Relaxed structures: Hg0.3125Zn0.6875Se/ZnS0.375Te0.625 on Zn0.625Cd0.375Se(001)

Each layer is strained to the substrate's lattice, and an alloy is one quasirandom cell.

Bulk Hg0.3125Zn0.6875Se, strained in its (001) plane (5 Hg, 16 Se and 11 Zn atoms), relaxed in r2SCAN+rVV10:
32
Lattice="8.235 0 0 0 8.235 0 0 0 11.5672" pbc="T T T"
Zn 4.096 4.155 0.721
Hg 0.036 8.172 0.724
Hg 4.087 8.18 0.683
Hg 0.041 4.168 0.763
Se 6.051 4.271 2.191
Se 2.188 4.12 2.305
Se 6.17 8.111 2.311
Se 2.068 0.003 2.416
Zn 2.083 2.085 3.731
Hg 6.172 2.111 3.699
Zn 2.079 6.156 3.731
Zn 6.154 6.157 3.73
Se 4.131 6.175 5.109
Se 8.217 6.161 5.074
Se 0.115 2.068 5.206
Se 4.01 2.062 5.233
Zn 4.132 4.151 6.507
Zn 8.215 4.152 6.502
Zn 4.135 8.203 6.51
Zn 8.213 8.199 6.506
Se 2.058 4.243 7.799
Se 2.065 8.103 7.827
Se 6.159 0.002 7.92
Se 6.171 4.117 7.886
Hg 2.086 2.065 9.294
Zn 6.149 2.082 9.29
Zn 2.081 6.153 9.286
Zn 6.148 6.156 9.286
Se 0.008 6.165 10.575
Se 8.109 2.061 10.732
Se 4.098 6.044 10.69
Se 4.236 2.18 10.838

Bulk ZnS0.375Te0.625, strained in its (001) plane (ZnS0.375Te0.625), relaxed in r2SCAN+rVV10:
{"group": "Pm", "cell": {"a": 8.235, "b": 8.235, "c": 11.59, "beta": 90.0}, "sites": [["S", "1a", 0.0066, 0, 0.4263], ["S", "1a", 0.4931, 0, 0.9471], ["S", "1a", 0.4936, 0, 0.4298], ["S", "1b", 0.4899, 0.5, 0.4302], ["S", "2c", 0.2591, 0.2439, 0.1967], ["Te", "1a", 0.0041, 0, 0.9441], ["Te", "1b", 0.0046, 0.5, 0.4305], ["Te", "1b", 0.0053, 0.5, 0.947], ["Te", "1b", 0.4939, 0.5, 0.9441], ["Te", "2c", 0.2552, 0.2426, 0.6796], ["Te", "2c", 0.7446, 0.2433, 0.6796], ["Te", "2c", 0.7454, 0.2448, 0.1936], ["Zn", "1a", 0.2541, 0, 0.312], ["Zn", "1a", 0.2715, 0, 0.8221], ["Zn", "1a", 0.7255, 0, 0.8267], ["Zn", "1a", 0.7479, 0, 0.3326], ["Zn", "1b", 0.2475, 0.5, 0.8054], ["Zn", "1b", 0.2674, 0.5, 0.3002], ["Zn", "1b", 0.7261, 0.5, 0.3215], ["Zn", "1b", 0.7507, 0.5, 0.8118], ["Zn", "2c", 0.0024, 0.226, 0.5483], ["Zn", "2c", 0.0238, 0.2473, 0.0827], ["Zn", "2c", 0.4816, 0.2314, 0.0675], ["Zn", "2c", 0.4968, 0.2491, 0.5365]]}

A superlattice of the two layers (9 Hg, 11 S, 24 Se, 13 Te and 39 Zn atoms), relaxed in r2SCAN:
96
Lattice="8.235 0 0 0 8.235 0 0 0 34.74" pbc="T T T"
Zn 4.038 4.104 0.604
Hg 4.042 8.228 0.595
Hg 0.134 0.077 0.711
Hg 0.117 4.055 0.768
Se 6.033 4.212 2.075
Se 6.165 8.138 2.186
Se 2.233 4.09 2.327
Se 2.113 0.019 2.44
Zn 6.151 6.145 3.591
Hg 6.126 2.093 3.663
Zn 2.084 6.145 3.719
Zn 2.097 2.082 3.76
Se 8.193 6.149 5.008
Se 4.163 6.161 5.062
Se 0.087 2.054 5.172
Se 4.019 2.048 5.259
Zn 8.211 4.147 6.46
Zn 4.14 4.157 6.501
Zn 4.141 8.166 6.503
Zn 8.211 8.173 6.468
Se 2.051 4.241 7.784
Se 2.061 8.088 7.811
Se 6.18 4.114 7.875
Se 6.168 8.225 7.906
Hg 2.078 2.058 9.292
Zn 6.152 2.075 9.28
Zn 2.083 6.147 9.292
Zn 6.152 6.152 9.279
Se 0.001 6.159 10.575
Se 8.101 2.048 10.737
Se 4.115 6.044 10.692
Se 4.246 2.175 10.836
Zn 4.14 4.155 12.296
Hg 8.227 4.164 12.332
Hg 4.137 8.18 12.266
Hg 8.215 8.154 12.304
Se 2.186 4.131 13.815
Se 6.052 4.278 13.842
Se 2.062 8.227 13.931
Se 6.17 8.096 13.975
Zn 2.071 2.089 15.203
Zn 2.083 6.152 15.249
Hg 6.199 2.109 15.366
Zn 6.149 6.151 15.435
Se 0.076 6.15 16.699
Se 4.037 6.171 16.744
Se 0.204 2.085 16.784
Se 3.934 2.071 16.76
Zn 3.918 0.02 18.099
Zn 3.917 4.106 18.114
Zn 0.201 8.209 18.1
Zn 0.203 4.146 18.153
Te 6.166 0.033 19.446
Te 6.159 4.109 19.469
S 2.074 0.014 19.551
S 2.083 4.122 19.576
Zn 2.174 6.193 20.799
Zn 2.078 2.066 20.862
Zn 6.025 6.197 20.983
Zn 6.171 2.066 21.058
S 0.044 2.065 22.208
S 4.076 2.066 22.211
S 4.06 6.189 22.241
Te 0.029 6.185 22.314
Zn 4.096 0.023 23.476
Zn 4.099 4.115 23.477
Zn 0.014 0.216 23.65
Zn 0.018 3.915 23.651
Te 2.109 0.077 25.152
Te 6.123 0.071 25.162
Te 2.111 4.065 25.162
Te 6.127 4.067 25.169
Zn 2.043 6.195 26.623
Zn 6.192 6.192 26.695
Zn 2.227 2.064 26.823
Zn 5.978 2.065 26.876
Te 4.077 6.188 28.236
Te 0.03 2.044 28.256
S 4.062 2.057 28.263
Te 0.047 6.195 28.281
Zn 3.972 0.165 29.677
Zn 3.976 3.96 29.652
Zn 0.194 4.1 29.84
Zn 0.184 0.021 29.905
S 2.145 4.056 31.14
Te 6.136 4.057 31.137
S 2.158 0.059 31.195
Te 6.107 0.059 31.206
Zn 2.257 6.148 32.332
Zn 2.086 2.088 32.552
Zn 5.91 6.145 32.631
Zn 6.16 2.091 32.835
Te 0.051 6.167 33.743
S 0.079 2.076 33.837
S 3.992 6.038 33.934
S 4.044 2.185 33.964
